Relaxed surfaces of La2SbBr2 (R-3m)

Miller indices refer to the conventional cell with roughly a = 4.5 Å, c = 30.2 Å. A slab's termination, or an adsorbate's site, needn't be the most stable one. Unless it was free, the lattice is the bulk crystal's, which may come from another functional.

A (0001) slab (4 Br, 4 La and 2 Sb atoms), relaxed in r2SCAN+rVV10:
10
Lattice="4.4695 0 0 -2.2347 3.8707 0 0 0 32.8466" pbc="T T F"
Br 0 0 7.805
La 2.235 1.29 9.557
Sb 0 2.58 11.391
La 0 0 13.228
Br 2.235 1.29 14.968
Br 0 2.58 17.878
La 0 0 19.619
Sb 2.235 1.29 21.455
La 0 2.58 23.29
Br 0 0 25.042
